Relaxed structures: Pm-3m ZrRh3(110) on Pm-3n Mo3Si(110)

3 cells of ZrRh3(110) on 2 of Mo3Si(110), with [1-11] along [1-10]; the film is strained by +1.7% and +1.7% in the plane and −0.9% along its normal. The learned potential PET-MAD placed the film on the substrate, for up to three pairs of terminations. DFT then relaxed up to 6 Å on each side of the interface, with the rest of the substrate held and the rest of the film rigid, and the same atoms of each slab alone.

The interface (48 Mo, 45 Rh, 16 Si and 15 Zr atoms), relaxed in r2SCAN+rVV10:
124
Lattice="0 6.9077 0 -9.7689 0 0 0 0 40.32" pbc="T T F"
Si -7.322 3.529 7.102
Si -2.437 3.529 7.102
Si -9.762 6.836 7.098
Si -4.877 6.836 7.098
Mo -9.764 4.215 7.679
Mo -4.88 4.215 7.679
Mo -7.321 6.153 7.684
Mo -2.437 6.153 7.684
Mo -8.545 1.73 8.626
Mo -6.103 1.728 8.625
Mo -3.66 1.73 8.626
Mo -1.219 1.728 8.625
Mo -7.325 4.405 9.48
Mo -2.44 4.405 9.48
Mo -9.767 5.958 9.474
Mo -4.883 5.958 9.474
Si -7.324 0.011 10.304
Si -2.439 0.011 10.304
Si -9.767 3.447 10.304
Si -4.882 3.447 10.304
Mo -9.768 0.866 11.165
Mo -4.883 0.866 11.165
Mo -7.325 2.589 11.166
Mo -2.44 2.589 11.166
Mo -8.548 5.181 12.035
Mo -6.106 5.181 12.035
Mo -3.663 5.181 12.035
Mo -1.221 5.181 12.035
Mo -7.327 0.864 12.898
Mo -2.442 0.864 12.898
Mo -4.884 2.59 12.898
Mo 0 2.59 12.898
Si -4.884 0 13.762
Si 0 0 13.762
Si -7.327 3.454 13.762
Si -2.442 3.454 13.762
Mo -4.882 4.324 14.632
Mo -0.004 4.326 14.619
Mo -7.322 6.037 14.618
Mo -2.445 6.038 14.632
Mo -8.548 1.728 15.468
Mo -6.101 1.728 15.478
Mo -3.664 1.728 15.472
Mo -1.224 1.726 15.479
Mo -7.336 4.286 16.35
Mo -9.758 6.076 16.35
Mo -2.46 4.263 16.361
Mo -4.865 6.096 16.36
Si -7.343 0.03 17.165
Si -2.458 0.024 17.213
Si -9.756 3.421 17.17
Si -4.873 3.431 17.217
Mo -0.017 0.925 18.141
Mo -7.317 2.526 18.136
Mo -4.845 0.927 18.182
Mo -2.487 2.523 18.184
Mo -1.209 5.147 18.686
Mo -6.104 5.227 18.695
Mo -8.541 5.177 18.872
Mo -3.653 5.175 18.944
Mo -7.213 0.596 19.742
Mo -0.154 2.856 19.751
Mo -2.206 0.523 19.898
Mo -5.162 2.917 19.899
Rh -9.477 0.459 20.969
Rh -4.552 0.567 20.952
Rh -7.674 2.932 20.986
Rh -2.833 2.855 20.963
Rh -6.197 5.088 21.152
Rh -1.235 5.228 21.151
Rh -8.591 5.158 22.349
Rh -2.123 0.589 22.434
Rh -5.273 2.822 22.433
Zr -3.703 5.163 22.455
Zr -6.954 0.56 22.644
Zr -0.444 2.844 22.646
Rh -9.411 0.534 23.809
Rh -4.507 0.565 23.839
Rh -2.891 2.848 23.841
Rh -7.753 2.872 23.811
Rh -6.118 5.159 23.864
Rh -1.285 5.158 23.863
Rh -6.966 0.561 25.232
Rh -0.432 2.846 25.232
Zr -8.586 5.157 25.175
Rh -3.701 5.158 25.202
Zr -2.079 0.549 25.254
Zr -5.319 2.862 25.255
Rh -9.398 0.553 26.581
Rh -4.514 0.553 26.581
Rh -7.77 2.856 26.581
Rh -2.885 2.856 26.581
Rh -6.142 5.159 26.581
Rh -1.257 5.159 26.581
Zr -6.956 0.553 27.955
Rh -2.071 0.553 27.955
Rh -5.328 2.856 27.955
Zr -0.443 2.856 27.955
Rh -8.584 5.159 27.955
Zr -3.7 5.159 27.955
Rh -4.515 0.549 29.323
Rh -9.397 0.553 29.322
Rh -7.771 2.852 29.323
Rh -2.884 2.855 29.322
Rh -6.141 5.158 29.322
Rh -1.258 5.155 29.323
Rh -6.956 0.551 30.692
Zr -2.072 0.553 30.68
Zr -5.328 2.855 30.68
Rh -0.444 2.854 30.692
Zr -8.585 5.158 30.68
Rh -3.7 5.156 30.692
Rh -9.4 0.547 32.114
Rh -4.516 0.545 32.11
Rh -7.772 2.848 32.11
Rh -2.887 2.85 32.114
Rh -6.144 5.152 32.114
Rh -1.26 5.151 32.11
Zr -6.955 0.547 33.236
Zr -0.443 2.85 33.236
Zr -3.699 5.152 33.236
Rh -2.075 0.544 33.311
Rh -5.331 2.847 33.311
Rh -8.587 5.149 33.311

The strained slab of Pm-3m ZrRh3(110) alone (45 Rh and 15 Zr atoms), relaxed in r2SCAN+rVV10:
60
Lattice="0 6.9077 0 -9.7689 0 0 0 0 25.6" pbc="T T F"
Rh -9.41 0.54 6.77
Rh -4.511 0.538 6.77
Rh -7.767 2.84 6.77
Rh -2.897 2.843 6.77
Rh -6.154 5.145 6.77
Rh -1.255 5.143 6.77
Zr -6.96 0.539 7.983
Rh -2.076 0.539 7.966
Rh -5.332 2.841 7.966
Zr -0.448 2.841 7.983
Rh -8.589 5.144 7.966
Zr -3.704 5.144 7.983
Rh -9.389 0.55 9.368
Rh -4.531 0.528 9.367
Rh -7.788 2.83 9.367
Rh -2.877 2.852 9.368
Rh -1.275 5.133 9.367
Rh -6.133 5.155 9.368
Rh -6.96 0.539 10.721
Zr -2.076 0.539 10.73
Zr -5.332 2.841 10.731
Rh -0.448 2.841 10.721
Zr -8.589 5.144 10.731
Rh -3.704 5.144 10.721
Rh -9.403 0.539 12.099
Rh -4.518 0.539 12.099
Rh -7.775 2.841 12.099
Rh -2.89 2.841 12.099
Rh -6.146 5.144 12.099
Rh -1.262 5.144 12.099
Zr -6.96 0.539 13.473
Rh -2.076 0.539 13.473
Rh -5.332 2.841 13.473
Zr -0.448 2.841 13.473
Rh -8.589 5.144 13.473
Zr -3.704 5.144 13.473
Rh -9.401 0.538 14.84
Rh -4.519 0.535 14.841
Rh -7.776 2.837 14.841
Rh -2.889 2.841 14.84
Rh -6.145 5.143 14.84
Rh -1.263 5.14 14.841
Rh -6.961 0.536 16.209
Zr -2.076 0.538 16.198
Zr -5.333 2.841 16.198
Rh -0.448 2.839 16.209
Zr -8.589 5.143 16.198
Rh -3.705 5.141 16.209
Rh -9.404 0.533 17.631
Rh -4.521 0.531 17.627
Rh -7.777 2.833 17.627
Rh -2.892 2.835 17.631
Rh -6.148 5.138 17.631
Rh -1.264 5.136 17.627
Zr -6.96 0.532 18.754
Rh -2.079 0.53 18.829
Rh -5.335 2.832 18.829
Zr -0.447 2.835 18.754
Rh -8.592 5.135 18.829
Zr -3.704 5.138 18.754

The interface (48 Mo, 45 Rh, 16 Si and 15 Zr atoms), relaxed in r2SCAN+rVV10:
124
Lattice="0 6.9077 0 -9.7689 0 0 0 0 40.32" pbc="T T F"
Si -7.322 3.529 7.064
Si -2.437 3.529 7.064
Si -9.762 6.836 7.06
Si -4.877 6.836 7.06
Mo -9.764 4.215 7.641
Mo -4.88 4.215 7.641
Mo -7.321 6.153 7.645
Mo -2.437 6.153 7.645
Mo -8.545 1.73 8.587
Mo -6.103 1.728 8.586
Mo -3.66 1.73 8.587
Mo -1.219 1.728 8.586
Mo -7.325 4.405 9.441
Mo -2.44 4.405 9.441
Mo -9.767 5.958 9.435
Mo -4.883 5.958 9.435
Si -7.324 0.011 10.265
Si -2.439 0.011 10.265
Si -9.767 3.447 10.266
Si -4.882 3.447 10.266
Mo -9.768 0.866 11.126
Mo -4.883 0.866 11.126
Mo -7.325 2.589 11.127
Mo -2.44 2.589 11.127
Mo -8.548 5.181 11.996
Mo -6.106 5.181 11.996
Mo -3.663 5.181 11.996
Mo -1.221 5.181 11.996
Mo -7.327 0.864 12.859
Mo -2.442 0.864 12.859
Mo -4.884 2.59 12.859
Mo 0 2.59 12.859
Si -4.884 0 13.723
Si 0 0 13.723
Si -7.327 3.454 13.723
Si -2.442 3.454 13.723
Mo -4.876 4.327 14.584
Mo -0.002 4.32 14.588
Mo -7.334 6.034 14.584
Mo -2.439 6.043 14.587
Mo -8.549 1.723 15.434
Mo -6.105 1.727 15.444
Mo -3.661 1.731 15.434
Mo -1.221 1.727 15.434
Mo -7.338 4.273 16.317
Mo -2.448 4.288 16.312
Mo -9.761 6.076 16.313
Mo -4.872 6.09 16.316
Si -7.332 0.011 17.135
Si -2.459 0.042 17.142
Si -9.748 3.412 17.144
Si -4.876 3.444 17.133
Mo -9.746 0.914 18.111
Mo -4.88 0.952 18.127
Mo -7.327 2.504 18.128
Mo -2.462 2.541 18.108
Mo -6.106 5.179 18.656
Mo -1.221 5.178 18.665
Mo -8.556 5.136 18.875
Mo -3.656 5.234 18.873
Mo -2.181 0.632 19.737
Mo -0.256 2.825 19.743
Mo -7.194 0.538 19.763
Mo -4.996 2.921 19.759
Rh -9.444 0.469 20.912
Rh -2.735 3.035 20.898
Rh -6.087 5.193 21.107
Zr -4.535 0.462 21.288
Zr -7.647 3.019 21.283
Zr -1.2 5.2 21.426
Rh -2.081 0.636 22.441
Rh -0.332 2.852 22.443
Rh -6.927 0.64 22.458
Rh -5.251 2.844 22.457
Rh -8.491 5.235 22.496
Rh -3.685 5.157 22.497
Zr -9.354 0.594 23.871
Rh -4.462 0.603 23.915
Rh -7.716 2.883 23.913
Zr -2.827 2.892 23.869
Zr -6.089 5.197 23.931
Rh -1.206 5.196 23.942
Rh -6.915 0.588 25.271
Rh -2.014 0.606 25.272
Rh -5.264 2.897 25.271
Rh -0.395 2.881 25.272
Rh -8.523 5.2 25.257
Rh -3.655 5.194 25.257
Rh -9.345 0.592 26.627
Zr -4.461 0.592 26.627
Zr -7.717 2.894 26.627
Rh -2.833 2.894 26.627
Rh -6.089 5.197 26.627
Zr -1.205 5.197 26.627
Rh -6.903 0.592 28.002
Rh -2.019 0.592 28.002
Rh -5.275 2.894 28.002
Rh -0.391 2.894 28.002
Rh -8.531 5.197 28.002
Rh -3.647 5.197 28.002
Zr -9.345 0.593 29.366
Rh -4.461 0.592 29.362
Rh -7.718 2.894 29.362
Zr -2.833 2.896 29.366
Zr -6.089 5.198 29.366
Rh -1.205 5.197 29.362
Rh -6.894 0.604 30.728
Rh -2.026 0.578 30.727
Rh -5.282 2.881 30.727
Rh -0.382 2.907 30.728
Rh -8.538 5.183 30.727
Rh -3.638 5.209 30.728
Rh -9.344 0.591 32.097
Zr -4.46 0.591 32.14
Zr -7.716 2.894 32.14
Rh -2.831 2.893 32.097
Rh -6.088 5.196 32.097
Zr -1.203 5.197 32.14
Rh -6.922 0.558 33.329
Rh -1.998 0.616 33.328
Rh -5.255 2.919 33.328
Rh -0.409 2.86 33.329
Rh -8.511 5.221 33.328
Rh -3.666 5.163 33.329

The strained slab of Pm-3m ZrRh3(110) alone (45 Rh and 15 Zr atoms), relaxed in r2SCAN+rVV10:
60
Lattice="0 6.9077 0 -9.7689 0 0 0 0 25.6" pbc="T T F"
Rh -9.341 0.599 6.772
Zr -4.457 0.598 6.835
Zr -7.712 2.901 6.835
Rh -2.828 2.902 6.772
Rh -6.084 5.204 6.772
Zr -1.2 5.203 6.835
Rh -6.909 0.594 7.965
Rh -2.004 0.603 7.965
Rh -5.26 2.906 7.965
Rh -0.396 2.897 7.966
Rh -8.517 5.208 7.965
Rh -3.652 5.199 7.966
Zr -9.341 0.599 9.413
Rh -4.456 0.599 9.375
Rh -7.713 2.901 9.375
Zr -2.828 2.902 9.414
Zr -6.085 5.205 9.413
Rh -1.2 5.204 9.375
Rh -6.896 0.601 10.767
Rh -2.016 0.599 10.766
Rh -5.273 2.901 10.766
Rh -0.384 2.903 10.767
Rh -8.529 5.204 10.766
Rh -3.64 5.206 10.767
Rh -9.34 0.601 12.128
Zr -4.456 0.601 12.128
Zr -7.712 2.904 12.128
Rh -2.828 2.904 12.128
Rh -6.084 5.206 12.128
Zr -1.199 5.206 12.128
Rh -6.898 0.601 13.502
Rh -2.014 0.601 13.502
Rh -5.27 2.904 13.502
Rh -0.385 2.904 13.502
Rh -8.526 5.206 13.502
Rh -3.642 5.206 13.502
Zr -9.34 0.603 14.866
Rh -4.456 0.601 14.863
Rh -7.712 2.904 14.863
Zr -2.827 2.905 14.866
Zr -6.084 5.208 14.866
Rh -1.2 5.206 14.863
Rh -6.889 0.613 16.228
Rh -2.021 0.588 16.227
Rh -5.277 2.89 16.227
Rh -0.377 2.916 16.228
Rh -8.533 5.193 16.227
Rh -3.633 5.218 16.228
Rh -9.338 0.6 17.597
Zr -4.454 0.601 17.641
Zr -7.711 2.903 17.641
Rh -2.826 2.902 17.597
Rh -6.082 5.205 17.597
Zr -1.198 5.206 17.641
Rh -6.917 0.567 18.829
Rh -1.993 0.625 18.828
Rh -5.249 2.928 18.828
Rh -0.404 2.87 18.829
Rh -8.506 5.231 18.828
Rh -3.66 5.172 18.829

The interface (48 Mo, 45 Rh, 16 Si and 15 Zr atoms), relaxed in r2SCAN+rVV10:
124
Lattice="0 6.9077 0 -9.7689 0 0 0 0 40.32" pbc="T T F"
Si -9.762 6.823 6.885
Si -4.877 6.823 6.885
Mo -9.763 4.251 7.646
Mo -4.878 4.251 7.646
Mo -7.322 6.243 7.583
Mo -2.437 6.243 7.583
Mo -8.566 1.678 8.516
Mo -6.082 1.677 8.513
Mo -3.682 1.678 8.516
Mo -1.197 1.677 8.513
Mo -7.326 4.346 9.155
Mo -2.442 4.346 9.155
Mo -4.885 5.957 9.309
Mo 0 5.957 9.309
Si -4.884 3.431 10.154
Si 0 3.431 10.154
Si -7.326 6.879 10.164
Si -2.441 6.879 10.164
Mo -4.884 0.858 11.017
Mo 0 0.858 11.017
Mo -7.326 2.606 10.977
Mo -2.442 2.606 10.977
Mo -8.546 5.163 11.862
Mo -6.111 5.164 11.863
Mo -3.661 5.163 11.862
Mo -1.227 5.164 11.863
Mo -7.327 0.864 12.717
Mo -2.442 0.864 12.717
Mo -4.884 2.59 12.717
Mo 0 2.59 12.717
Si -4.884 0 13.581
Si 0 0 13.581
Si -7.327 3.454 13.581
Si -2.442 3.454 13.581
Mo -4.884 4.317 14.444
Mo 0 4.317 14.444
Mo -7.327 6.044 14.444
Mo -2.442 6.044 14.444
Mo -8.553 1.723 15.305
Mo -6.117 1.732 15.3
Mo -3.66 1.731 15.303
Mo -1.203 1.73 15.314
Mo -2.421 4.252 16.126
Mo -4.905 6.094 16.107
Mo -7.347 4.285 16.174
Mo -9.744 6.071 16.197
Si -2.38 0.08 16.986
Si -4.92 3.39 16.978
Si -7.326 6.905 17.043
Si -9.765 3.443 17.11
Mo -7.371 2.479 17.948
Mo -9.719 0.924 18.035
Mo -4.89 0.914 17.965
Mo -2.423 2.523 18.02
Mo -3.652 5.212 18.346
Mo -6.098 5.185 18.592
Mo -1.242 5.183 18.643
Mo -8.536 5.208 18.805
Mo -2.331 0.577 19.639
Mo -4.852 2.854 19.56
Mo -7.179 0.641 19.79
Mo -0.218 2.818 19.907
Si -7.328 3.376 20.28
Rh -9.725 0.051 20.681
Si -3.624 5.068 20.687
Rh -4.687 0.377 20.881
Rh -2.892 2.575 21.19
Rh -1.362 4.799 21.302
Rh -6.102 5.026 21.254
Rh -8.293 1.953 21.734
Rh -6.905 0.117 22.624
Zr -5.477 2.508 22.639
Rh -0.707 2.62 22.639
Zr -8.65 4.832 22.584
Zr -2.196 0.239 22.735
Rh -3.813 4.783 22.85
Rh -9.459 0.296 23.854
Rh -4.618 0.213 23.994
Rh -3.03 2.509 24.026
Rh -6.242 4.818 24.021
Rh -1.327 4.855 24.046
Rh -7.834 2.603 24.114
Zr -7.068 0.222 25.429
Rh -2.151 0.227 25.39
Rh -5.43 2.521 25.38
Zr -0.549 2.528 25.438
Rh -8.695 4.863 25.358
Zr -3.787 4.846 25.512
Rh -9.495 0.233 26.766
Rh -4.611 0.233 26.766
Rh -7.867 2.535 26.766
Rh -2.983 2.535 26.766
Rh -6.239 4.838 26.766
Rh -1.355 4.838 26.766
Rh -7.053 0.233 28.141
Zr -2.169 0.233 28.141
Zr -5.425 2.535 28.141
Rh -0.541 2.535 28.141
Zr -8.681 4.838 28.141
Rh -3.797 4.838 28.141
Rh -9.497 0.229 29.509
Rh -4.61 0.232 29.508
Rh -7.866 2.535 29.508
Rh -2.984 2.532 29.509
Rh -6.24 4.834 29.509
Rh -1.353 4.837 29.508
Zr -7.054 0.232 30.866
Rh -2.169 0.231 30.877
Rh -5.426 2.533 30.877
Zr -0.541 2.535 30.866
Rh -8.682 4.836 30.877
Zr -3.797 4.837 30.866
Rh -9.498 0.225 32.295
Rh -4.613 0.227 32.299
Rh -7.869 2.529 32.299
Rh -2.985 2.527 32.295
Rh -6.242 4.83 32.295
Rh -1.357 4.832 32.299
Zr -2.168 0.227 33.422
Zr -5.425 2.529 33.422
Zr -8.681 4.832 33.422
Rh -7.056 0.224 33.497
Rh -0.544 2.526 33.497
Rh -3.8 4.829 33.497
